Relaxed structures: P63/mmc Ta4AlC3(0001) on P-3m1 Ta2C(0001)

1 cell of Ta4AlC3(0001) on 1 of Ta2C(0001), with [1-210] along [11-20]; the film is strained by −0.5% and −0.5% in the plane and +0.7% along its normal. The learned potential PET-MAD placed the film on the substrate, for up to three pairs of terminations. DFT then relaxed up to 6 Å on each side of the interface, with the rest of the substrate held and the rest of the film rigid, and the same atoms of each slab alone.

The interface (1 Al, 6 C and 10 Ta atoms), relaxed in r2SCAN+rVV10:
17
Lattice="3.1026 0 0 -1.5513 2.6869 0 0 0 38.4" pbc="T T F"
Ta 1.552 0.9 6.897
C 0.005 0.004 8.163
Ta 0.005 1.795 9.409
Ta 1.551 0.896 11.824
C 0 0 13.077
Ta 0 1.791 14.329
Ta 1.57 0.887 16.766
C -1.534 2.68 18.014
Ta 0.019 1.784 19.262
Ta 1.56 0.895 21.705
C 0.006 0.002 22.917
Ta 0.002 1.795 24.205
C 1.552 0.9 25.544
Ta 0.005 0.003 26.871
C 0.003 1.795 28.162
Ta 1.551 0.899 29.365
Al 0.009 0.002 31.566

The slab of P-3m1 Ta2C(0001) alone (3 C and 6 Ta atoms), relaxed in r2SCAN+rVV10:
9
Lattice="3.1026 0 0 -1.5513 2.6869 0 0 0 25.6" pbc="T T F"
Ta 1.552 0.9 6.622
C 0.005 0.004 7.888
Ta 0.005 1.795 9.134
Ta 1.551 0.896 11.549
C 0 0 12.802
Ta 0 1.791 14.054
Ta 1.583 0.877 16.509
C -1.528 2.673 17.751
Ta 0.017 1.782 18.975

The strained slab of P63/mmc Ta4AlC3(0001) alone (1 Al, 3 C and 4 Ta atoms), relaxed in r2SCAN+rVV10:
8
Lattice="3.1026 0 0 -1.5513 2.6869 0 0 0 23.04" pbc="T T F"
Ta 1.574 0.896 6.619
C 0.015 0.004 7.781
Ta 0.013 1.797 9.083
C 1.564 0.902 10.431
Ta 0.012 0.007 11.751
C 0.01 1.799 13.042
Ta 1.558 0.903 14.246
Al 0.015 0.006 16.446

The interface (1 Al, 6 C and 10 Ta atoms), relaxed in r2SCAN+rVV10:
17
Lattice="3.1026 0 0 -1.5513 2.6869 0 0 0 38.4" pbc="T T F"
Ta 1.552 0.9 7.023
C 0.005 0.004 8.29
Ta 0.005 1.795 9.536
Ta 1.551 0.896 11.951
C 0 0 13.203
Ta 0 1.791 14.456
Ta 1.582 0.881 16.892
C -1.532 2.679 18.123
Ta 0.017 1.786 19.379
Al 1.571 0.89 21.582
Ta 0.017 1.788 23.807
C -1.537 2.685 25.018
Ta 1.557 0.899 26.293
C 0.013 1.791 27.621
Ta 0.012 0.003 28.952
C 1.562 0.897 30.24
Ta 0.009 1.792 31.449

The strained slab of P63/mmc Ta4AlC3(0001) alone (1 Al, 3 C and 4 Ta atoms), relaxed in r2SCAN+rVV10:
8
Lattice="3.1026 0 0 -1.5513 2.6869 0 0 0 23.04" pbc="T T F"
Al 1.554 0.911 6.546
Ta 0.007 1.804 8.795
C 0.011 0.01 10.007
Ta 1.558 0.908 11.285
C 0.008 1.803 12.616
Ta 0.007 0.015 13.947
C 1.557 0.909 15.235
Ta 0.004 1.804 16.444
